Relaxed structures from a DFT study of SiH2OC(CH3)(CHC(CH3)(O)) adsorbed on Ir(211)

They can include metastable forms and reference structures, such as a clean host or a free molecule. Learned potentials proposed many of the starting structures, and made any amorphous part.

A slab (C5H9Ir72O2Si), relaxed in rev-vdW-DF2 with the first 36 atoms held:
89
Lattice="10.5678 0 0 -2.1136 10.3543 0 0 0 27.5" pbc="T T F"
Ir 9.511 0.863 6
Ir 7.397 2.589 6
Ir 5.284 4.314 6
Ir 3.17 6.04 6
Ir 1.057 7.766 6
Ir -1.057 9.492 6
Ir 3.523 0 6.788
Ir 1.409 1.726 6.788
Ir -0.705 3.451 6.788
Ir 7.75 5.177 6.788
Ir 5.636 6.903 6.788
Ir 3.523 8.629 6.788
Ir 5.988 0.863 7.575
Ir 3.875 2.589 7.575
Ir 1.761 4.314 7.575
Ir -0.352 6.04 7.575
Ir 8.102 7.766 7.575
Ir 5.988 9.492 7.575
Ir 0 0 8.363
Ir 8.454 1.726 8.363
Ir 6.341 3.451 8.363
Ir 4.227 5.177 8.363
Ir 2.114 6.903 8.363
Ir 0 8.629 8.363
Ir 2.466 0.863 9.151
Ir 0.352 2.589 9.151
Ir 8.806 4.314 9.151
Ir 6.693 6.04 9.151
Ir 4.579 7.766 9.151
Ir 2.466 9.492 9.151
Ir 7.045 0 9.938
Ir 4.932 1.726 9.938
Ir 2.818 3.451 9.938
Ir 0.705 5.177 9.938
Ir -1.409 6.903 9.938
Ir 7.045 8.629 9.938
Ir 9.504 0.856 10.711
Ir 7.383 2.57 10.717
Ir 5.266 4.294 10.719
Ir 3.157 6.025 10.717
Ir 1.041 7.746 10.716
Ir -1.074 9.476 10.712
Ir 1.388 1.707 11.459
Ir 9.847 3.431 11.457
Ir 7.731 5.156 11.456
Ir 5.609 6.881 11.469
Ir 3.511 8.601 11.463
Ir 1.392 10.33 11.453
Ir 5.992 0.867 12.25
Ir 8.107 7.77 12.25
Ir 5.988 9.494 12.245
Ir 3.861 2.608 12.284
Ir 1.765 4.318 12.301
Ir -0.33 6.023 12.282
Ir 6.34 3.454 13.143
Ir 4.227 5.163 13.119
Ir 2.102 6.909 13.088
Ir -0.002 8.64 13.136
Ir 8.45 1.721 13.164
Ir 8.445 10.346 13.151
Ir 2.459 0.838 13.768
Ir 0.323 2.558 13.77
Ir 8.778 4.301 13.778
Ir 6.685 6.024 13.773
Ir 2.459 9.475 13.773
Ir 4.545 7.734 13.905
Ir 4.897 1.636 14.494
Ir 2.799 3.364 14.548
Ir 9.073 6.854 14.492
Ir 7.006 8.558 14.499
Ir 4.871 10.304 14.505
Ir 0.674 5.188 14.577
Si 4.127 7.094 16.143
H 1.317 8.214 16.156
O 2.878 5.963 16.443
C 1.522 6.067 16.373
O 2.41 3.139 16.568
C 0.747 4.86 16.714
H 5.255 6.344 16.774
H -0.143 7.401 16.766
C 0.959 7.4 16.806
H 3.807 8.267 17.024
C 1.388 3.633 17.132
H -0.21 5.055 17.206
H 1.284 7.611 17.841
H -0.136 2.412 17.951
C 0.813 2.869 18.283
H 1.497 2.07 18.59
H 0.578 3.528 19.13

A slab (C5H9Ir72O2Si), relaxed in rev-vdW-DF2 with the first 36 atoms held:
89
Lattice="10.5678 0 0 -2.1136 10.3543 0 0 0 27.5" pbc="T T F"
Ir 9.511 0.863 6
Ir 7.397 2.589 6
Ir 5.284 4.314 6
Ir 3.17 6.04 6
Ir 1.057 7.766 6
Ir -1.057 9.492 6
Ir 3.523 0 6.788
Ir 1.409 1.726 6.788
Ir -0.705 3.451 6.788
Ir 7.75 5.177 6.788
Ir 5.636 6.903 6.788
Ir 3.523 8.629 6.788
Ir 5.988 0.863 7.575
Ir 3.875 2.589 7.575
Ir 1.761 4.314 7.575
Ir -0.352 6.04 7.575
Ir 8.102 7.766 7.575
Ir 5.988 9.492 7.575
Ir 0 0 8.363
Ir 8.454 1.726 8.363
Ir 6.341 3.451 8.363
Ir 4.227 5.177 8.363
Ir 2.114 6.903 8.363
Ir 0 8.629 8.363
Ir 2.466 0.863 9.151
Ir 0.352 2.589 9.151
Ir 8.806 4.314 9.151
Ir 6.693 6.04 9.151
Ir 4.579 7.766 9.151
Ir 2.466 9.492 9.151
Ir 7.045 0 9.938
Ir 4.932 1.726 9.938
Ir 2.818 3.451 9.938
Ir 0.705 5.177 9.938
Ir -1.409 6.903 9.938
Ir 7.045 8.629 9.938
Ir 9.497 0.85 10.713
Ir 7.379 2.571 10.721
Ir 5.268 4.298 10.721
Ir 3.16 6.026 10.72
Ir 1.044 7.747 10.718
Ir -1.073 9.468 10.712
Ir 1.386 1.697 11.455
Ir 9.845 3.433 11.452
Ir 7.726 5.161 11.456
Ir 5.615 6.879 11.461
Ir 3.507 8.604 11.467
Ir 1.397 10.328 11.456
Ir 6.017 0.845 12.283
Ir 3.887 2.59 12.256
Ir 1.768 4.324 12.25
Ir -0.349 6.049 12.253
Ir 8.08 7.791 12.283
Ir 5.982 9.491 12.292
Ir 10.566 0.004 13.111
Ir 8.461 1.732 13.123
Ir 4.224 5.165 13.146
Ir 2.108 6.905 13.129
Ir -0.005 8.632 13.145
Ir 6.35 3.458 13.154
Ir 2.447 0.851 13.776
Ir 0.345 2.582 13.774
Ir 8.802 4.296 13.775
Ir 6.694 6.018 13.775
Ir 2.418 9.488 13.768
Ir 4.567 7.733 13.854
Ir 4.841 1.686 14.491
Ir 2.753 3.381 14.5
Ir 0.646 5.106 14.505
Ir 9.126 6.81 14.494
Ir 7.054 8.566 14.555
Ir 4.865 10.338 14.589
Si 4.262 7.243 16.149
O 7.505 9.391 16.387
C 7.714 0.493 16.547
H 2.827 6.998 16.523
H -0.267 1.869 16.67
H 5.085 6.143 16.736
C 4.503 9.883 16.68
C 9.103 0.138 16.762
H 7.47 1.525 16.819
H 5.091 1.055 16.99
O 4.802 8.592 17.045
H 2.367 9.728 16.964
C 5.317 0.013 17.283
C 10.009 1.115 17.431
H 0.355 0.617 17.776
H 9.512 1.652 18.251
H 3.277 10.319 18.384

A slab (C5H9Ir72O2Si), relaxed in rev-vdW-DF2 with the first 36 atoms held:
89
Lattice="10.5678 0 0 -2.1136 10.3543 0 0 0 27.5" pbc="T T F"
Ir 9.511 0.863 6
Ir 7.397 2.589 6
Ir 5.284 4.314 6
Ir 3.17 6.04 6
Ir 1.057 7.766 6
Ir -1.057 9.492 6
Ir 3.523 0 6.788
Ir 1.409 1.726 6.788
Ir -0.705 3.451 6.788
Ir 7.75 5.177 6.788
Ir 5.636 6.903 6.788
Ir 3.523 8.629 6.788
Ir 5.988 0.863 7.575
Ir 3.875 2.589 7.575
Ir 1.761 4.314 7.575
Ir -0.352 6.04 7.575
Ir 8.102 7.766 7.575
Ir 5.988 9.492 7.575
Ir 0 0 8.363
Ir 8.454 1.726 8.363
Ir 6.341 3.451 8.363
Ir 4.227 5.177 8.363
Ir 2.114 6.903 8.363
Ir 0 8.629 8.363
Ir 2.466 0.863 9.151
Ir 0.352 2.589 9.151
Ir 8.806 4.314 9.151
Ir 6.693 6.04 9.151
Ir 4.579 7.766 9.151
Ir 2.466 9.492 9.151
Ir 7.045 0 9.938
Ir 4.932 1.726 9.938
Ir 2.818 3.451 9.938
Ir 0.705 5.177 9.938
Ir -1.409 6.903 9.938
Ir 7.045 8.629 9.938
Ir 9.497 0.843 10.718
Ir 7.388 2.569 10.717
Ir 5.272 4.297 10.717
Ir 3.154 6.019 10.719
Ir 1.041 7.745 10.714
Ir -1.078 9.473 10.719
Ir 1.393 1.709 11.457
Ir 9.853 3.429 11.456
Ir 7.737 5.153 11.461
Ir 5.62 6.881 11.452
Ir 3.505 8.608 11.455
Ir 1.382 10.325 11.462
Ir 3.889 2.597 12.248
Ir 5.991 0.878 12.258
Ir 1.748 4.337 12.289
Ir -0.342 6.038 12.279
Ir 8.125 7.761 12.288
Ir 6.004 9.495 12.256
Ir 0.003 0.006 13.145
Ir 6.343 3.457 13.145
Ir 4.236 5.174 13.14
Ir 2.119 6.915 13.106
Ir -0.012 8.611 13.14
Ir 8.455 1.729 13.156
Ir 2.456 0.83 13.775
Ir 0.339 2.567 13.781
Ir 8.796 4.28 13.765
Ir 6.68 6.037 13.771
Ir 4.561 7.757 13.773
Ir 2.463 9.478 13.779
Ir 4.871 1.639 14.514
Ir 2.775 3.336 14.511
Ir 6.963 8.577 14.504
Ir 4.874 10.281 14.498
Ir 0.715 5.169 14.615
Ir 9.09 6.854 14.567
H 4.154 6.516 16.111
H 1.04 7.26 16.367
C 1.106 6.183 16.546
O -1.252 6.36 16.485
Si 3.77 3.438 16.636
C -0.192 5.51 16.604
H 5.083 4.133 16.817
H 3.18 7.751 16.942
H 9.183 3.784 17.008
C 2.377 5.75 17.004
C 3.515 6.708 17.004
H 0.349 3.579 17.419
C -0.492 4.28 17.415
O 2.598 4.53 17.421
H 3.664 2.307 17.606
H 4.151 6.552 17.887
H -0.713 4.586 18.453

A slab (C5H9Ir72O2Si), relaxed in rev-vdW-DF2 with the first 36 atoms held:
89
Lattice="10.5678 0 0 -2.1136 10.3543 0 0 0 27.5" pbc="T T F"
Ir 9.511 0.863 6
Ir 7.397 2.589 6
Ir 5.284 4.314 6
Ir 3.17 6.04 6
Ir 1.057 7.766 6
Ir -1.057 9.492 6
Ir 3.523 0 6.788
Ir 1.409 1.726 6.788
Ir -0.705 3.451 6.788
Ir 7.75 5.177 6.788
Ir 5.636 6.903 6.788
Ir 3.523 8.629 6.788
Ir 5.988 0.863 7.575
Ir 3.875 2.589 7.575
Ir 1.761 4.314 7.575
Ir -0.352 6.04 7.575
Ir 8.102 7.766 7.575
Ir 5.988 9.492 7.575
Ir 0 0 8.363
Ir 8.454 1.726 8.363
Ir 6.341 3.451 8.363
Ir 4.227 5.177 8.363
Ir 2.114 6.903 8.363
Ir 0 8.629 8.363
Ir 2.466 0.863 9.151
Ir 0.352 2.589 9.151
Ir 8.806 4.314 9.151
Ir 6.693 6.04 9.151
Ir 4.579 7.766 9.151
Ir 2.466 9.492 9.151
Ir 7.045 0 9.938
Ir 4.932 1.726 9.938
Ir 2.818 3.451 9.938
Ir 0.705 5.177 9.938
Ir -1.409 6.903 9.938
Ir 7.045 8.629 9.938
Ir 9.498 0.845 10.716
Ir 7.383 2.575 10.711
Ir 5.267 4.298 10.717
Ir 3.148 6.015 10.722
Ir 1.04 7.743 10.714
Ir -1.074 9.471 10.719
Ir 1.391 1.702 11.452
Ir 9.848 3.428 11.47
Ir 7.731 5.165 11.459
Ir 5.61 6.88 11.471
Ir 3.504 8.603 11.451
Ir 1.396 10.331 11.452
Ir 6.003 0.865 12.254
Ir 3.884 2.59 12.269
Ir 1.804 4.301 12.308
Ir -0.344 6.049 12.26
Ir 8.096 7.786 12.268
Ir 5.992 9.513 12.258
Ir 10.55 0.008 13.135
Ir 8.465 1.745 13.107
Ir 6.354 3.456 13.112
Ir 4.231 5.188 13.142
Ir 2.111 6.902 13.142
Ir 0 8.635 13.149
Ir 2.41 0.838 13.748
Ir 2.443 9.448 13.75
Ir 0.38 2.595 13.794
Ir 8.784 4.326 13.781
Ir 6.692 6.034 13.79
Ir 4.566 7.759 13.782
Ir 4.868 1.628 14.502
Ir 0.623 5.136 14.511
Ir 9.111 6.846 14.509
Ir 6.974 8.606 14.548
Ir 2.79 3.396 14.619
Ir 4.803 10.281 14.61
Si 7.042 10.083 16.437
H 10.331 0.645 16.504
C 5.688 1.804 16.481
H 6.253 2.744 16.519
O 3.67 3.155 16.453
C 6.544 0.569 16.619
C 4.232 1.902 16.554
O 7.903 0.912 16.773
H 2.266 1.143 16.887
H 1.385 10.218 16.882
C 3.296 0.896 17.182
H 3.061 9.324 17.182
H 4.756 9 17.547
C 3.992 9.787 17.523
H 7.053 9.185 17.644
H 3.366 0.969 18.281
H 3.851 10.165 18.551

A slab (C5H9Ir72O2Si), relaxed in rev-vdW-DF2 with the first 36 atoms held:
89
Lattice="10.5678 0 0 -2.1136 10.3543 0 0 0 27.5" pbc="T T F"
Ir 9.511 0.863 6
Ir 7.397 2.589 6
Ir 5.284 4.314 6
Ir 3.17 6.04 6
Ir 1.057 7.766 6
Ir -1.057 9.492 6
Ir 3.523 0 6.788
Ir 1.409 1.726 6.788
Ir -0.705 3.451 6.788
Ir 7.75 5.177 6.788
Ir 5.636 6.903 6.788
Ir 3.523 8.629 6.788
Ir 5.988 0.863 7.575
Ir 3.875 2.589 7.575
Ir 1.761 4.314 7.575
Ir -0.352 6.04 7.575
Ir 8.102 7.766 7.575
Ir 5.988 9.492 7.575
Ir 0 0 8.363
Ir 8.454 1.726 8.363
Ir 6.341 3.451 8.363
Ir 4.227 5.177 8.363
Ir 2.114 6.903 8.363
Ir 0 8.629 8.363
Ir 2.466 0.863 9.151
Ir 0.352 2.589 9.151
Ir 8.806 4.314 9.151
Ir 6.693 6.04 9.151
Ir 4.579 7.766 9.151
Ir 2.466 9.492 9.151
Ir 7.045 0 9.938
Ir 4.932 1.726 9.938
Ir 2.818 3.451 9.938
Ir 0.705 5.177 9.938
Ir -1.409 6.903 9.938
Ir 7.045 8.629 9.938
Ir 9.502 0.849 10.709
Ir 7.381 2.57 10.715
Ir 5.262 4.3 10.723
Ir 3.159 6.025 10.716
Ir 1.044 7.747 10.72
Ir -1.073 9.473 10.714
Ir 9.843 3.428 11.45
Ir 1.395 1.703 11.452
Ir 7.725 5.16 11.455
Ir 5.61 6.885 11.466
Ir 3.512 8.604 11.465
Ir 1.394 10.33 11.463
Ir 5.983 0.866 12.288
Ir 3.908 2.578 12.301
Ir 1.775 4.314 12.255
Ir -0.35 6.051 12.252
Ir 8.083 7.79 12.276
Ir 5.977 9.501 12.27
Ir 10.562 0.01 13.135
Ir 8.461 1.736 13.121
Ir 6.35 3.459 13.127
Ir 2.102 6.9 13.123
Ir 4.229 5.168 13.15
Ir -0.002 8.636 13.151
Ir 2.425 0.853 13.77
Ir 0.33 2.579 13.772
Ir 8.802 4.304 13.769
Ir 6.689 6.014 13.77
Ir 2.441 9.464 13.762
Ir 4.539 7.736 13.887
Ir 2.717 3.402 14.5
Ir 0.647 5.107 14.503
Ir 9.115 6.816 14.5
Ir 7.048 8.538 14.515
Ir 4.883 1.673 14.56
Ir 4.969 10.343 14.555
Si 3.909 7.511 16.168
C 7.034 0.935 16.507
H 2.5 7.123 16.48
O 4.614 1.222 16.552
H 7.956 1.513 16.641
C 5.816 1.772 16.562
H 6.847 3.675 16.637
H 6.769 8.423 16.569
C 5.082 9.86 16.669
H 5.077 3.766 16.9
H 4.815 6.566 16.91
O 4.039 9.028 16.98
H 7.222 10.131 17.009
C 5.981 3.173 17.095
C 6.441 9.369 17.113
H 6.146 3.125 18.186
H 6.397 9.026 18.163

A slab (C5H9Ir72O2Si), relaxed in rev-vdW-DF2 with the first 36 atoms held:
89
Lattice="10.5678 0 0 -2.1136 10.3543 0 0 0 27.5" pbc="T T F"
Ir 9.511 0.863 6
Ir 7.397 2.589 6
Ir 5.284 4.314 6
Ir 3.17 6.04 6
Ir 1.057 7.766 6
Ir -1.057 9.492 6
Ir 3.523 0 6.788
Ir 1.409 1.726 6.788
Ir -0.705 3.451 6.788
Ir 7.75 5.177 6.788
Ir 5.636 6.903 6.788
Ir 3.523 8.629 6.788
Ir 5.988 0.863 7.575
Ir 3.875 2.589 7.575
Ir 1.761 4.314 7.575
Ir -0.352 6.04 7.575
Ir 8.102 7.766 7.575
Ir 5.988 9.492 7.575
Ir 0 0 8.363
Ir 8.454 1.726 8.363
Ir 6.341 3.451 8.363
Ir 4.227 5.177 8.363
Ir 2.114 6.903 8.363
Ir 0 8.629 8.363
Ir 2.466 0.863 9.151
Ir 0.352 2.589 9.151
Ir 8.806 4.314 9.151
Ir 6.693 6.04 9.151
Ir 4.579 7.766 9.151
Ir 2.466 9.492 9.151
Ir 7.045 0 9.938
Ir 4.932 1.726 9.938
Ir 2.818 3.451 9.938
Ir 0.705 5.177 9.938
Ir -1.409 6.903 9.938
Ir 7.045 8.629 9.938
Ir 9.494 0.845 10.716
Ir 7.385 2.576 10.719
Ir 5.275 4.301 10.719
Ir 3.159 6.018 10.716
Ir 1.042 7.751 10.711
Ir -1.071 9.479 10.714
Ir 1.389 10.333 11.447
Ir 1.381 1.71 11.455
Ir 9.849 3.426 11.455
Ir 7.726 5.16 11.492
Ir 5.628 6.87 11.472
Ir 3.51 8.604 11.455
Ir 5.993 0.873 12.25
Ir 3.867 2.601 12.255
Ir 1.741 4.347 12.299
Ir -0.356 6.029 12.298
Ir 8.11 7.747 12.277
Ir 6.008 9.483 12.262
Ir 8.459 1.723 13.144
Ir 6.321 3.427 13.104
Ir 4.199 5.181 13.118
Ir 2.112 6.918 13.116
Ir 0.009 8.641 13.12
Ir -2.106 10.35 13.145
Ir 2.453 0.84 13.77
Ir 0.342 2.554 13.771
Ir 8.798 4.274 13.826
Ir 4.548 7.773 13.77
Ir 2.456 9.487 13.767
Ir 6.616 6.022 13.992
Ir 4.861 1.65 14.506
Ir 2.789 3.342 14.499
Ir 6.956 8.642 14.507
Ir 4.857 10.304 14.5
Ir 0.699 5.133 14.564
Ir -1.419 6.979 14.57
H 5.863 5.902 15.415
Si 7.586 4.696 15.774
H 6.815 3.679 16.544
C 0.701 6.107 16.527
C -0.394 7.098 16.495
H 2.329 7.533 16.543
O 0.417 4.811 16.574
H -0.063 8.131 16.645
C 8.76 6.871 16.686
H 2.816 5.827 16.799
H 6.912 8.018 16.803
O 8.234 5.623 17.023
C 2.046 6.58 17.015
H 8.413 8.972 17.122
C 7.931 7.995 17.26
H 1.997 6.734 18.108
H 7.767 7.823 18.338

A slab (C5H9Ir72O2Si), relaxed in rev-vdW-DF2 with the first 36 atoms held:
89
Lattice="10.5678 0 0 -2.1136 10.3543 0 0 0 27.5" pbc="T T F"
Ir 9.511 0.863 6
Ir 7.397 2.589 6
Ir 5.284 4.314 6
Ir 3.17 6.04 6
Ir 1.057 7.766 6
Ir -1.057 9.492 6
Ir 3.523 0 6.788
Ir 1.409 1.726 6.788
Ir -0.705 3.451 6.788
Ir 7.75 5.177 6.788
Ir 5.636 6.903 6.788
Ir 3.523 8.629 6.788
Ir 5.988 0.863 7.575
Ir 3.875 2.589 7.575
Ir 1.761 4.314 7.575
Ir -0.352 6.04 7.575
Ir 8.102 7.766 7.575
Ir 5.988 9.492 7.575
Ir 0 0 8.363
Ir 8.454 1.726 8.363
Ir 6.341 3.451 8.363
Ir 4.227 5.177 8.363
Ir 2.114 6.903 8.363
Ir 0 8.629 8.363
Ir 2.466 0.863 9.151
Ir 0.352 2.589 9.151
Ir 8.806 4.314 9.151
Ir 6.693 6.04 9.151
Ir 4.579 7.766 9.151
Ir 2.466 9.492 9.151
Ir 7.045 0 9.938
Ir 4.932 1.726 9.938
Ir 2.818 3.451 9.938
Ir 0.705 5.177 9.938
Ir -1.409 6.903 9.938
Ir 7.045 8.629 9.938
Ir 9.496 0.847 10.716
Ir 7.38 2.574 10.716
Ir 5.267 4.296 10.719
Ir 3.155 6.016 10.717
Ir 1.04 7.745 10.715
Ir -1.074 9.47 10.718
Ir 1.387 1.703 11.451
Ir 9.844 3.435 11.459
Ir 7.732 5.158 11.458
Ir 5.623 6.881 11.458
Ir 3.502 8.599 11.456
Ir 1.393 10.333 11.451
Ir 5.998 9.507 12.247
Ir 6 0.868 12.255
Ir 3.871 2.602 12.255
Ir 1.75 4.334 12.291
Ir -0.352 6.05 12.306
Ir 8.131 7.755 12.29
Ir 8.456 1.729 13.143
Ir 4.224 5.183 13.144
Ir 2.108 6.901 13.126
Ir 0.013 8.637 13.115
Ir 8.451 10.351 13.142
Ir 6.339 3.449 13.151
Ir 2.458 0.844 13.77
Ir 0.347 2.558 13.768
Ir 8.775 4.286 13.768
Ir 6.667 6.023 13.779
Ir 4.55 7.752 13.779
Ir 2.458 9.485 13.77
Ir 4.869 1.65 14.499
Ir 2.783 3.355 14.501
Ir 0.67 5.084 14.545
Ir 6.945 8.559 14.508
Ir 4.865 10.289 14.501
Ir 9.141 6.909 14.594
H 1.199 8.725 16.186
H 1.351 6.968 16.445
C -0.689 7.77 16.491
O 0.221 4.82 16.563
Si 7.679 9.423 16.552
C 9.106 6.533 16.719
C 0.793 7.864 16.739
H 9.861 0.538 16.799
O -1.267 8.96 16.821
C -0.816 5.298 17.117
H 8.127 6.683 17.187
H 6.887 8.791 17.669
H 0.945 8.055 17.816
H 8.22 4.042 17.858
C 9.153 4.5 18.233
H -0.733 3.699 18.541
H 8.883 5.136 19.087
